Relaxed structures from a DFT study of the reaction Hf-O + H2 → Hf-H + H-O of one molecule with one Hf-O bond in amorphous HfSiO4

They can include metastable forms, forms that only their symmetry keeps from distorting, and reference structures, such as a clean host or a free molecule. Many lattices were held, and may come from another functional. Learned potentials proposed many of the starting structures, and made any amorphous part.

A cell of the film with the gas or its products, at a minimum along the reaction's path (2 H, 18 Hf, 72 O and 18 Si atoms), relaxed in r2SCAN+rVV10:
110
Lattice="11.5174 -0.1137 0.3405 -0.1137 11.4599 0.1998 0.3405 0.1998 11.2879" pbc="T T T"
O 0.694 8.429 1.019
O 4.517 -0.01 1.052
Hf 1.216 1.535 1.311
O 9.634 9.028 1.326
O 8.214 11.277 1.324
O 8.547 2.257 1.359
O 0.947 3.503 1.406
O 11.123 0.362 1.526
Si 8.477 3.922 1.544
Si 10.713 7.797 1.515
O 9.991 4.29 1.957
O 7.448 7.001 1.98
O 3.425 9.21 2.128
O 2.504 6.28 2.202
Hf 7.694 9.216 2.249
Hf 1.9 8.154 2.534
Si 4.435 10.395 2.48
Hf 9.623 0.593 2.741
O 5.901 9.796 2.679
Si 11.278 3.72 2.778
O 7.479 4.174 2.804
O 2.103 1.025 2.942
O 10.544 7.094 2.967
O 4.974 6.289 3.294
O 10.946 2.268 3.492
Si 3.413 5.914 3.477
Hf 6.889 6.23 3.768
O 0.98 9.375 3.801
O 8.23 10.682 3.777
O 11.475 4.842 3.927
O 4.059 11.129 3.886
O 7.784 8.171 4.125
Si 2.976 0.637 4.225
O 3.018 4.573 4.243
Si 10.408 6.052 4.232
O 8.685 1.673 4.261
O 8.866 5.547 4.414
O 2.858 7.216 4.446
O 10.833 11.329 4.688
Hf 7.885 3.563 4.842
Si 0.463 10.372 4.916
O 3.63 1.881 4.985
O 6.278 4.711 4.96
Hf 7.314 0.223 5.075
O 6.545 2.094 5.382
O 1.781 11.292 5.465
O 10.92 6.756 5.564
Hf 10.589 1.584 5.662
Si 7.583 8.33 5.738
O 0.878 2.346 5.839
O 3.95 9.087 5.849
O 9.762 3.482 5.894
Hf 2.527 3.605 5.904
O 6.714 6.99 5.958
Si 3.181 7.661 5.975
O 6.556 9.599 6.046
O 8.695 0.196 6.395
O 5.234 11.491 6.355
O 11.356 9.423 6.51
O 4.495 3.933 6.642
O 8.84 8.607 6.666
Si 5.04 9.924 6.689
Hf 4.991 1.98 6.763
O 1.773 7.706 6.779
O 7.742 4.33 6.938
Hf 5.84 5.374 6.901
O 4.069 6.627 6.88
O 1.821 4.945 7.085
O 11.068 0.337 7.237
O 3.068 2.002 7.43
Si 9.301 4.139 7.354
Hf 11.29 7.448 7.353
Hf 1.472 0.868 7.53
Hf 9.663 10.239 7.661
O 9.905 5.52 7.961
O 6.274 2.296 8.244
O 4.732 9.746 8.246
O 9.719 2.874 8.295
O 2.216 10.67 8.427
Hf 2.418 6.281 8.47
O 0.435 6.559 8.815
O 10.51 8.661 8.817
O 0.571 1.966 8.901
O 5.974 5.454 8.883
Si 3.294 9.644 9.111
O 2.912 8.101 9.165
O 8.801 10.451 9.413
Si 10.673 2.516 9.596
H 5.868 7.708 9.571
O 3.473 5.191 9.715
O 4.904 0.908 9.817
Si 5.971 2.117 9.81
O 8.604 7.102 9.922
H 6.069 8.354 9.902
Hf 10.265 5.777 10.05
Si 5.016 4.994 10.135
O 9.842 1.421 10.448
O 10.804 3.92 10.387
O 5.341 3.438 10.491
Hf 9.339 8.944 10.524
O 3.617 10.162 10.614
O 7.236 1.661 10.706
Si 4.009 0.198 10.951
O 2.666 1.052 11.162
Si 8.593 1.312 11.443
O 5.497 5.915 11.384
Hf 7.242 6.793 11.399
O 8.446 5.025 11.524
O 10.637 7.121 11.51
O 7.567 8.892 11.522

A cell of the film after the reaction (2 H, 18 Hf, 72 O and 18 Si atoms), relaxed in r2SCAN+rVV10:
110
Lattice="11.5174 -0.1137 0.3405 -0.1137 11.4599 0.1998 0.3405 0.1998 11.2879" pbc="T T T"
O 0.68 8.462 1.053
Hf 1.26 1.565 1.272
O 8.559 2.293 1.343
O 9.591 8.97 1.29
O 4.377 11.418 1.251
O 0.952 3.52 1.402
O 8.251 11.314 1.376
O 11.155 0.41 1.511
Si 8.486 3.963 1.483
Si 10.715 7.773 1.51
O 10 4.316 1.931
O 7.294 7.161 1.888
O 3.507 9.146 2.149
O 2.478 6.28 2.212
Hf 7.728 9.287 2.322
Hf 1.921 8.165 2.538
Si 4.439 10.393 2.5
O 7.48 4.247 2.737
O 5.945 9.909 2.732
Hf 9.675 0.624 2.761
Si 11.276 3.739 2.765
O 2.095 1.045 2.929
O 10.514 7.105 2.973
O 4.955 6.296 3.29
O 10.934 2.301 3.5
Si 3.398 5.911 3.48
Hf 6.882 6.24 3.69
O 1.004 9.408 3.789
O 8.312 10.667 3.815
O 11.475 4.861 3.914
O 4.015 11.112 3.891
O 7.796 8.163 4.129
Si 2.958 0.648 4.217
O 8.675 1.68 4.247
O 3.011 4.567 4.243
Si 10.397 6.053 4.235
O 8.851 5.555 4.392
O 2.849 7.212 4.453
O 10.848 11.362 4.686
Hf 7.871 3.581 4.811
O 6.277 4.734 4.926
Si 0.465 10.388 4.909
O 3.633 1.881 4.97
Hf 7.321 0.22 5.066
O 6.53 2.085 5.328
O 1.774 11.31 5.471
O 10.902 6.732 5.585
Hf 10.591 1.614 5.684
O 0.882 2.354 5.839
Si 7.601 8.302 5.754
O 9.753 3.508 5.873
Hf 2.542 3.598 5.91
O 3.975 9.061 5.862
O 6.726 6.974 5.964
Si 3.185 7.645 5.985
O 6.588 9.583 6.065
O 5.246 11.462 6.343
O 8.692 0.217 6.397
O 11.349 9.424 6.485
O 4.519 3.913 6.637
Hf 5.006 1.958 6.732
O 8.869 8.577 6.677
Si 5.064 9.897 6.71
O 1.767 7.696 6.773
O 7.711 4.265 6.917
Hf 5.84 5.371 6.909
O 4.06 6.602 6.889
O 1.83 4.925 7.093
O 11.076 0.33 7.229
O 3.085 1.979 7.419
Si 9.27 4.104 7.354
Hf 11.298 7.454 7.357
Hf 1.495 0.834 7.516
Hf 9.655 10.25 7.636
O 9.807 5.484 8.014
O 6.319 2.155 8.208
O 9.753 2.815 8.242
O 4.748 9.711 8.264
O 2.246 10.651 8.415
Hf 2.398 6.258 8.49
O 0.39 6.53 8.779
O 10.598 8.734 8.827
O 0.583 1.908 8.901
O 5.986 5.351 8.893
Si 3.303 9.607 9.116
O 2.868 8.082 9.155
O 8.76 10.396 9.381
Si 10.687 2.473 9.57
O 3.474 5.176 9.723
O 4.974 0.735 9.794
Si 5.981 1.995 9.767
O 8.602 7.176 9.979
Si 5.008 4.871 10.128
Hf 10.211 5.725 10.079
H 5.914 7.866 10.227
O 10.829 3.88 10.349
O 9.833 1.398 10.431
O 5.225 3.275 10.374
Hf 9.433 8.923 10.474
O 3.556 10.115 10.64
O 7.235 1.621 10.723
H 6.853 9.604 10.96
O 2.707 1.08 11.115
Si 3.889 11.612 11.136
Hf 7.043 6.842 11.295
O 8.501 5.019 11.43
Si 8.609 1.329 11.461
O 5.549 5.604 11.468
O 10.711 7.095 11.488
O 7.529 9.155 11.494

A cell of the film with the gas or its products, at a minimum along the reaction's path (2 H, 18 Hf, 72 O and 18 Si atoms), relaxed in r2SCAN+rVV10:
110
Lattice="11.5174 -0.1137 0.3405 -0.1137 11.4599 0.1998 0.3405 0.1998 11.2879" pbc="T T T"
O 4.508 0.044 0.988
O 0.584 8.464 0.956
O 9.514 8.715 0.981
O 8.251 11.113 1.141
Hf 1.202 1.582 1.279
O 8.476 2.128 1.333
O 11.052 0.513 1.419
O 0.929 3.54 1.403
Si 10.679 7.619 1.397
Si 8.401 3.811 1.516
O 7.447 6.991 1.923
O 9.9 4.138 1.982
Hf 7.612 9.216 2.099
O 3.266 9.337 2.072
O 2.449 6.341 2.159
Si 4.384 10.425 2.397
Hf 1.798 8.202 2.469
O 5.801 9.689 2.502
H 10.432 10.009 2.494
Hf 9.62 0.587 2.748
Si 11.245 3.713 2.773
O 7.398 4.124 2.758
O 2.114 0.999 2.882
O 10.503 7.178 2.964
O 4.933 6.33 3.222
H 10.173 9.833 3.181
Si 3.368 5.978 3.428
O 10.994 2.256 3.519
O 8.017 10.789 3.646
Hf 6.84 6.273 3.715
O 0.934 9.419 3.773
O 4.12 11.176 3.833
O 11.422 4.888 3.867
O 7.734 8.24 4.012
Si 3.001 0.662 4.172
O 8.666 1.729 4.196
O 2.984 4.639 4.209
Si 10.359 6.093 4.192
O 8.809 5.591 4.334
O 2.836 7.29 4.391
O 10.801 11.363 4.694
Hf 7.852 3.605 4.783
O 3.622 1.918 4.939
O 6.246 4.767 4.918
Si 0.46 10.416 4.902
Hf 7.244 0.293 5.02
O 6.497 2.153 5.338
O 1.792 11.326 5.421
O 10.868 6.769 5.542
Hf 10.569 1.657 5.65
Si 7.543 8.4 5.624
O 0.871 2.385 5.813
O 9.745 3.559 5.798
O 3.91 9.149 5.835
Hf 2.516 3.646 5.866
O 6.684 7.056 5.869
Si 3.149 7.715 5.928
O 6.52 9.662 5.958
O 5.311 0.076 6.173
O 8.68 0.27 6.292
O 8.824 8.674 6.515
O 11.36 9.451 6.486
O 4.487 3.985 6.623
O 1.741 7.732 6.734
Si 5.027 9.958 6.671
Hf 4.977 2.031 6.756
O 4.044 6.672 6.818
O 7.73 4.365 6.889
Hf 5.826 5.438 6.85
O 1.791 4.974 7.045
O 11.065 0.358 7.185
Si 9.298 4.17 7.282
Hf 11.251 7.476 7.322
O 3.048 2.054 7.39
Hf 1.488 0.864 7.46
Hf 9.618 10.297 7.531
O 9.912 5.526 7.913
O 9.769 2.85 8.145
O 6.296 2.323 8.21
O 4.793 9.702 8.23
O 2.29 10.689 8.339
Hf 2.402 6.319 8.413
O 6.001 5.544 8.831
O 0.414 6.62 8.765
O 10.401 8.724 8.751
O 0.557 1.891 8.859
O 2.907 8.124 9.13
Si 3.334 9.655 9.069
O 8.567 10.503 9.183
Si 10.652 2.453 9.497
O 3.479 5.197 9.613
O 4.834 0.998 9.751
Si 5.967 2.148 9.772
Hf 10.317 5.711 10.039
O 8.686 7.053 9.965
Si 5.019 5.051 10.053
O 9.761 1.382 10.318
O 10.793 3.834 10.312
Hf 9.098 9.029 10.326
O 5.398 3.508 10.434
O 3.622 10.206 10.565
O 7.179 1.598 10.688
Si 3.981 0.248 10.895
O 2.627 1.076 11.123
O 5.448 5.995 11.305
Si 8.565 1.226 11.367
Hf 7.254 6.712 11.378
O 7.365 8.815 11.372
O 8.386 4.903 11.491
O 10.883 6.588 11.688

A cell of the film with the gas or its products, at a minimum along the reaction's path (2 H, 18 Hf, 72 O and 18 Si atoms), relaxed in r2SCAN+rVV10:
110
Lattice="11.5174 -0.1137 0.3405 -0.1137 11.4599 0.1998 0.3405 0.1998 11.2879" pbc="T T T"
O 0.621 8.504 0.923
O 9.585 8.731 0.913
O 4.539 0.019 1.03
O 8.247 11.119 1.129
H 11.07 10.811 1.174
O 8.482 2.101 1.347
Hf 1.175 1.571 1.406
O 0.957 3.532 1.358
Si 10.726 7.632 1.369
O 11.101 0.19 1.46
Si 8.394 3.784 1.52
O 9.905 4.148 1.924
O 7.553 6.99 1.978
O 3.256 9.357 2.117
O 2.465 6.338 2.168
Hf 7.723 9.249 2.16
Si 4.45 10.374 2.424
Hf 1.803 8.196 2.462
O 5.818 9.566 2.45
Si 11.235 3.686 2.699
Hf 9.459 0.427 2.781
O 7.419 4.075 2.782
O 2.191 1.023 2.917
O 10.586 7.14 2.93
H 9.511 9.971 2.901
O 4.966 6.324 3.206
O 11.014 2.14 3.293
Si 3.4 5.983 3.428
O 7.626 10.993 3.627
Hf 6.863 6.324 3.754
O 0.907 9.392 3.751
O 11.4 4.8 3.854
O 4.176 11.14 3.867
O 7.732 8.303 4.083
Si 3.049 0.614 4.209
O 3.003 4.641 4.202
Si 10.39 6.066 4.164
O 8.719 1.712 4.272
O 8.83 5.598 4.326
O 2.883 7.295 4.399
O 10.775 11.324 4.669
Hf 7.865 3.607 4.793
O 6.273 4.793 4.925
Si 0.435 10.381 4.88
O 3.632 1.883 4.986
Hf 7.172 0.333 5.133
O 6.483 2.197 5.401
O 1.784 11.287 5.402
O 10.917 6.733 5.513
Hf 10.54 1.602 5.625
Si 7.529 8.419 5.691
O 0.858 2.366 5.751
O 9.763 3.538 5.81
Hf 2.489 3.648 5.845
O 6.665 7.072 5.898
Si 3.159 7.716 5.943
O 3.912 9.157 5.889
O 6.519 9.679 6.073
O 5.271 0.087 6.264
O 8.704 0.229 6.31
O 11.353 9.43 6.481
O 4.468 4.005 6.606
O 8.822 8.637 6.578
O 1.742 7.723 6.731
Si 5.012 9.961 6.749
Hf 4.933 2.062 6.799
O 4.047 6.677 6.846
O 7.744 4.372 6.896
Hf 5.827 5.434 6.861
O 1.789 4.971 7.039
O 11.066 0.354 7.167
Si 9.311 4.165 7.284
Hf 11.249 7.441 7.309
Hf 1.48 0.864 7.437
O 3.004 2.1 7.414
Hf 9.637 10.273 7.552
O 9.937 5.525 7.899
O 9.744 2.856 8.179
O 6.238 2.347 8.261
O 4.772 9.701 8.304
Hf 2.409 6.319 8.415
O 2.278 10.707 8.358
O 5.991 5.521 8.835
O 0.423 6.601 8.755
O 10.407 8.68 8.752
O 0.541 1.865 8.852
Si 3.299 9.661 9.111
O 2.86 8.135 9.155
O 8.61 10.511 9.211
Si 10.653 2.455 9.504
O 3.48 5.216 9.638
O 4.764 1.045 9.832
Si 5.922 2.173 9.825
Hf 10.331 5.705 10.038
O 8.677 7.006 9.985
Si 5.022 5.076 10.082
O 10.822 3.83 10.32
Hf 9.087 8.989 10.322
O 9.782 1.386 10.356
O 5.389 3.538 10.501
O 3.572 10.218 10.608
O 7.167 1.603 10.687
Si 3.961 0.241 10.975
O 2.585 1.033 11.267
O 5.459 6.04 11.312
Si 8.549 1.233 11.366
Hf 7.281 6.712 11.446
O 7.401 8.789 11.403
O 8.361 4.868 11.502
O 10.929 6.592 11.667

A cell of the film after the reaction (2 H, 18 Hf, 72 O and 18 Si atoms), relaxed in r2SCAN+rVV10:
110
Lattice="11.5174 -0.1137 0.3405 -0.1137 11.4599 0.1998 0.3405 0.1998 11.2879" pbc="T T T"
O 0.625 8.528 0.925
O 9.584 8.748 0.941
O 4.523 0.024 1.04
O 8.26 11.13 1.138
H 11.112 10.74 1.231
O 8.491 2.115 1.325
O 0.966 3.544 1.284
Hf 1.163 1.574 1.395
Si 10.733 7.65 1.368
O 11.119 0.142 1.47
Si 8.385 3.795 1.49
O 9.902 4.203 1.829
O 7.54 6.992 1.98
O 3.264 9.344 2.133
O 2.444 6.352 2.181
Hf 7.728 9.275 2.173
Si 4.444 10.38 2.434
Hf 1.787 8.213 2.48
O 5.824 9.591 2.464
Si 11.221 3.695 2.599
Hf 9.495 0.454 2.8
O 7.437 4.06 2.778
O 2.168 1.057 2.931
O 10.612 7.14 2.924
H 9.525 9.99 2.938
O 10.969 2.136 3.119
O 4.954 6.317 3.214
Si 3.384 5.987 3.434
O 7.641 11.02 3.644
O 0.887 9.451 3.736
O 11.384 4.772 3.793
Hf 6.856 6.335 3.755
O 4.154 11.147 3.871
Si 10.401 6.047 4.142
O 7.723 8.312 4.087
Si 3.036 0.628 4.211
O 2.98 4.647 4.21
O 8.755 1.711 4.333
O 8.83 5.616 4.308
O 2.879 7.307 4.405
O 10.781 11.395 4.743
Hf 7.877 3.613 4.777
O 6.285 4.796 4.925
Si 0.434 10.416 4.896
O 3.629 1.892 4.988
Hf 7.195 0.34 5.155
O 6.491 2.199 5.392
O 1.792 11.297 5.425
O 10.953 6.694 5.495
Si 7.537 8.413 5.697
Hf 10.474 1.598 5.798
O 0.833 2.339 5.806
Hf 2.474 3.634 5.846
O 9.789 3.589 5.761
O 6.666 7.072 5.905
Si 3.172 7.72 5.947
O 3.938 9.154 5.893
O 6.546 9.683 6.097
O 5.284 0.088 6.265
O 8.71 0.233 6.372
O 11.357 9.426 6.476
O 4.463 4.006 6.597
O 8.846 8.61 6.565
O 1.755 7.733 6.734
Hf 4.938 2.066 6.791
O 4.052 6.671 6.845
Si 5.031 9.963 6.758
O 7.755 4.346 6.898
Hf 5.828 5.427 6.86
O 1.788 4.966 7.034
Si 9.332 4.17 7.246
O 11.07 0.309 7.277
Hf 11.263 7.438 7.284
O 3.014 2.097 7.421
Hf 1.496 0.856 7.479
Hf 9.636 10.235 7.579
O 9.932 5.52 7.888
O 9.837 2.79 8.04
O 6.229 2.336 8.268
O 4.791 9.696 8.311
Hf 2.414 6.312 8.41
O 2.299 10.696 8.382
O 0.426 6.594 8.732
O 5.986 5.508 8.834
O 10.403 8.646 8.759
O 0.567 1.877 8.895
Si 3.322 9.646 9.124
O 2.88 8.12 9.157
O 8.599 10.479 9.227
Si 10.65 2.437 9.464
O 3.473 5.198 9.628
O 4.745 1.042 9.84
Si 5.909 2.163 9.833
Hf 10.316 5.736 10.011
O 8.649 7.007 9.982
Si 5.014 5.067 10.08
O 10.727 3.839 10.242
O 9.744 1.39 10.304
Hf 9.092 8.975 10.346
O 5.384 3.532 10.507
O 3.602 10.192 10.622
O 7.149 1.587 10.699
Si 3.951 0.225 10.981
O 2.559 0.987 11.263
O 5.433 6.046 11.306
Si 8.546 1.234 11.361
O 7.404 8.8 11.418
O 8.301 4.875 11.489
Hf 7.254 6.72 11.45
O 10.924 6.637 11.632

A cell of the film with the gas or its products, at a minimum along the reaction's path (2 H, 18 Hf, 72 O and 18 Si atoms), relaxed in r2SCAN+rVV10:
110
Lattice="11.2157 -0.1662 -0.1465 -0.1664 11.2739 -0.4924 -0.1392 -0.4889 11.7162" pbc="T T T"
O 2.523 9.434 -0.401
Si 8.048 10.3 -0.151
O -0.005 6.421 -0.135
O 6.979 9.009 -0.146
Si 9.196 3.042 0.009
O 8.492 6.758 -0.029
Si 2.24 2.146 0.268
O 1.126 3.292 0.335
O 5.736 5.039 0.292
Hf 6.096 7.175 0.307
O 7.654 3.462 0.358
O 9.56 10.184 0.37
Hf 0.16 4.825 1.015
O 7.51 0.255 1.075
O 4.589 8.017 1.096
O 0.935 8.366 1.082
O 9.91 2.936 1.485
Hf 2.919 9.025 1.53
Si 8.699 6.761 1.58
Hf 10.762 9.416 1.697
Hf 5.741 0.634 1.832
O 2.591 1.781 1.832
O 3.799 10.868 1.813
O 5.707 2.54 1.938
O 7.16 6.388 2.032
O 9.748 5.601 2.138
O 1.565 5.68 2.082
O 9.31 8.093 2.202
O 1.345 10.666 2.154
Hf 6.29 4.351 2.315
Si 2.69 0.526 2.814
O 2.648 7.964 3.18
O 4.793 4.757 3.432
Si 1.818 6.617 3.367
Hf 9.807 2.527 3.535
O 10.478 9.914 3.605
O 7.714 4.005 3.747
O 6.063 0.262 3.76
Si 10.288 5.717 3.758
O 0.02 1.507 3.936
O 10.815 4.236 3.938
O 0.282 7.034 3.869
O 8.437 1.234 4.086
O 2.737 0.787 4.383
O 2.515 5.712 4.505
O 9.296 6.491 4.721
Si 7.04 0.912 4.847
Si 4.05 5.299 4.754
Hf 10.117 8.381 4.921
Hf 0.966 0.132 5.053
O 8.278 9.001 5.128
O 4.92 6.608 5.16
O 1.048 9.463 5.31
O 6.528 2.362 5.432
Si 7.462 3.68 5.351
O 5.633 9.097 5.732
H 9.735 0.083 5.832
O 9.015 3.33 5.845
O 3.986 4.205 5.94
Si 7.135 9.687 6.008
O 7.223 -0.012 6.174
O 6.893 4.809 6.332
Si 4.914 7.766 6.257
H 10.13 0.151 6.467
O 0.699 6.76 6.676
O 1.104 1.037 6.755
O 3.425 7.925 6.878
O 10.437 8.648 6.924
Hf 1.459 8.624 7.027
O 0.031 4.155 7.225
Si 9.693 3.566 7.336
Si 3.606 4.18 7.505
O 5.777 7.267 7.585
O 7.496 9.371 7.589
Si 0.777 5.529 7.694
O 2.427 5.317 7.868
O 3.132 2.775 8.014
O 1.798 10.399 8.046
O 8.976 4.814 8.127
O 9.438 2.194 8.159
Hf 6.845 5.515 8.177
O 4.782 4.956 8.343
Hf 1.968 1.226 8.464
Hf 9.439 9.101 8.58
O 10.194 -0.315 8.945
Hf 3.744 6.838 9.01
O 8.065 7.096 8.963
O 1.995 8.098 8.998
O 0.206 5.884 9.167
O 3.886 0.581 9.31
Si 10.168 1.258 9.294
Hf 6.485 8.508 9.296
O 4.527 8.902 9.312
O 0.461 1.984 9.475
Hf 2.888 10.083 9.755
O 7.188 4.439 9.851
O 10.406 7.896 9.888
O 7.938 9.87 9.928
Hf 9.536 5.785 9.997
O 5.642 6.697 10.026
O 5.76 2.298 10.286
Si 4.507 1.335 10.609
O 2.808 6.265 10.59
O 9.303 1.342 10.704
Hf 1.094 7.328 10.743
Si 6.435 3.586 10.972
O 9.703 3.868 11.031
O 1.865 0.299 11.121
O 3.421 2.336 11.291
O 4.748 0.031 11.575

A cell of the film after the reaction (2 H, 18 Hf, 72 O and 18 Si atoms), relaxed in r2SCAN+rVV10:
110
Lattice="11.2157 -0.1662 -0.1465 -0.1664 11.2739 -0.4924 -0.1392 -0.4889 11.7162" pbc="T T T"
O 2.512 9.439 -0.427
O 0.04 6.378 -0.165
O 7.022 8.983 -0.181
Si 8.03 10.317 -0.172
O 4.879 0.49 -0.065
O 8.491 6.726 -0.028
Si 9.191 3.054 0.069
Si 2.226 2.119 0.321
O 5.725 5.034 0.317
Hf 6.111 7.166 0.29
O 9.58 10.246 0.27
O 1.121 3.274 0.412
O 7.647 3.477 0.416
O 0.966 8.3 1.036
O 7.481 0.204 1.144
Hf 0.163 4.83 1.056
O 4.623 8.058 1.057
Hf 2.934 9.021 1.505
Hf 10.783 9.381 1.513
O 9.897 2.972 1.554
Si 8.695 6.777 1.581
Hf 5.713 0.611 1.911
O 2.548 1.71 1.878
O 3.772 10.852 1.921
O 5.719 2.523 2.002
O 7.161 6.4 2.04
O 1.579 5.678 2.104
O 9.296 8.159 2.104
O 1.301 10.608 2.055
O 9.766 5.671 2.18
Hf 6.297 4.346 2.332
Si 2.603 0.464 2.89
O 2.699 7.962 3.152
Si 1.833 6.641 3.37
O 10.291 10.14 3.401
H 9.483 10.706 3.441
O 4.809 4.755 3.459
Hf 9.782 2.639 3.631
O 6.107 0.239 3.822
O 7.736 4.01 3.772
Si 10.302 5.857 3.814
O 0.317 7.13 3.844
O 10.78 4.354 4.018
O 8.501 1.177 4.139
O 0.001 1.637 4.084
O 2.593 0.694 4.457
O 2.529 5.739 4.516
Si 4.056 5.309 4.772
O 9.326 6.663 4.763
Si 7.08 0.913 4.899
Hf 10.083 8.625 5.022
O 8.179 9.072 5.03
O 4.941 6.617 5.163
O 0.951 9.484 5.243
Hf 0.789 0.253 5.293
O 6.545 2.375 5.427
Si 7.459 3.701 5.379
H 10.156 10.601 5.636
O 5.614 9.145 5.78
O 9.013 3.33 5.87
O 3.978 4.206 5.955
Si 7.125 9.731 6.029
O 7.222 0.046 6.266
Si 4.93 7.78 6.255
O 6.894 4.826 6.354
O 0.781 6.755 6.638
O 1.073 1.219 6.909
O 3.435 7.929 6.864
Hf 1.473 8.635 6.979
O 10.473 8.558 7.024
O 0.027 4.167 7.236
Si 9.702 3.55 7.367
Si 3.611 4.168 7.526
O 5.784 7.269 7.585
O 7.546 9.345 7.578
Si 0.791 5.54 7.674
O 2.433 5.302 7.886
O 1.83 10.419 8.003
O 3.164 2.773 8.086
O 9.447 2.175 8.184
O 8.973 4.79 8.162
Hf 6.851 5.515 8.212
O 4.791 4.961 8.343
Hf 1.97 1.265 8.609
Hf 9.468 9.121 8.634
Hf 3.763 6.84 8.975
O 8.076 7.09 8.986
O 1.993 8.106 8.957
O 10.26 -0.311 9.056
O 0.2 5.933 9.131
Hf 6.501 8.505 9.282
O 4.536 8.897 9.306
O 3.913 0.574 9.371
Si 10.174 1.274 9.353
O 0.442 2.06 9.569
Hf 2.894 10.065 9.727
O 7.168 4.41 9.87
O 7.89 9.925 9.909
Hf 9.551 5.773 10.013
O 5.658 6.686 10.009
O 10.397 7.904 9.967
O 5.766 2.266 10.36
O 2.842 6.271 10.565
Si 4.513 1.307 10.691
Hf 1.119 7.302 10.703
O 9.284 1.357 10.756
Si 6.43 3.573 11.008
O 1.858 0.321 11.08
O 9.694 3.87 11.077
O 3.423 2.311 11.371

A cell of the film after the gas was taken out (18 Hf, 72 O and 18 Si atoms), relaxed in r2SCAN+rVV10:
108
Lattice="11.2157 -0.1662 -0.1465 -0.1664 11.2739 -0.4924 -0.1392 -0.4889 11.7162" pbc="T T T"
O 2.556 9.404 -0.404
Si 8.049 10.302 -0.152
O -0.001 6.416 -0.135
O 6.972 9.018 -0.138
Si 9.189 3.037 0.002
O 8.501 6.774 -0.029
Si 2.229 2.126 0.324
O 7.641 3.446 0.333
O 5.742 5.049 0.293
Hf 6.095 7.182 0.312
O 1.096 3.255 0.376
O 9.559 10.181 0.377
Hf 0.152 4.819 1.019
O 7.519 0.268 1.066
O 4.59 8.014 1.111
O 0.922 8.395 1.075
O 9.886 2.937 1.485
Hf 2.922 9.033 1.533
Si 8.707 6.772 1.58
Hf 10.76 9.438 1.714
Hf 5.752 0.64 1.828
O 3.812 10.875 1.821
O 2.608 1.803 1.895
O 5.715 2.545 1.948
O 7.169 6.399 2.031
O 9.749 5.603 2.133
O 1.563 5.685 2.071
O 9.326 8.097 2.217
O 1.364 10.667 2.196
Hf 6.306 4.356 2.311
Si 2.715 0.531 2.853
O 2.641 7.966 3.173
O 4.808 4.781 3.417
Si 1.816 6.617 3.358
Hf 9.835 2.512 3.528
O 10.452 9.94 3.633
O 7.726 4.008 3.744
O 6.1 0.259 3.752
Si 10.291 5.709 3.754
O 0.057 1.492 3.889
O 10.831 4.231 3.92
O 0.281 7.029 3.866
O 8.475 1.225 4.088
O 2.767 0.766 4.429
O 2.522 5.715 4.494
Si 4.063 5.322 4.737
O 9.297 6.475 4.72
Si 7.078 0.905 4.844
Hf 10.115 8.368 4.92
Hf 0.968 0.104 5.028
O 4.923 6.637 5.144
O 8.275 8.977 5.138
Si 7.478 3.679 5.346
O 1.057 9.439 5.292
O 6.553 2.354 5.425
O 5.631 9.119 5.744
O 9.03 3.331 5.846
O 4.01 4.228 5.923
Si 7.144 9.688 6.012
O 7.267 -0.012 6.174
O 6.901 4.806 6.326
Si 4.911 7.782 6.255
O 0.927 0.995 6.74
O 0.694 6.76 6.674
O 3.421 7.932 6.876
O 10.437 8.649 6.915
Hf 1.452 8.624 7.024
O 0.043 4.149 7.229
Si 9.703 3.562 7.338
Si 3.607 4.186 7.481
O 5.767 7.266 7.584
O 7.492 9.369 7.594
Si 0.781 5.529 7.693
O 3.095 2.769 7.927
O 2.432 5.323 7.856
O 1.788 10.409 8.037
O 8.981 4.81 8.127
O 9.462 2.193 8.167
Hf 6.844 5.516 8.168
O 4.78 4.945 8.341
Hf 1.93 1.223 8.383
Hf 9.432 9.089 8.575
O 10.187 -0.332 8.948
Hf 3.739 6.845 9.005
O 8.059 7.095 8.959
O 1.986 8.106 8.997
O 0.21 5.88 9.166
O 3.82 0.617 9.327
Si 10.176 1.238 9.293
Hf 6.475 8.512 9.298
O 4.52 8.922 9.302
O 0.485 1.936 9.491
O 7.185 4.447 9.846
Hf 2.871 10.099 9.763
O 10.403 7.886 9.882
O 7.94 9.862 9.93
Hf 9.537 5.786 9.995
O 5.63 6.708 10.03
O 5.71 2.332 10.268
Si 4.471 1.357 10.62
O 2.8 6.255 10.575
O 9.314 1.336 10.703
Hf 1.094 7.326 10.744
Si 6.423 3.594 10.961
O 9.699 3.867 11.032
O 1.865 0.247 11.232
O 3.391 2.337 11.335
O 4.755 0.047 11.565
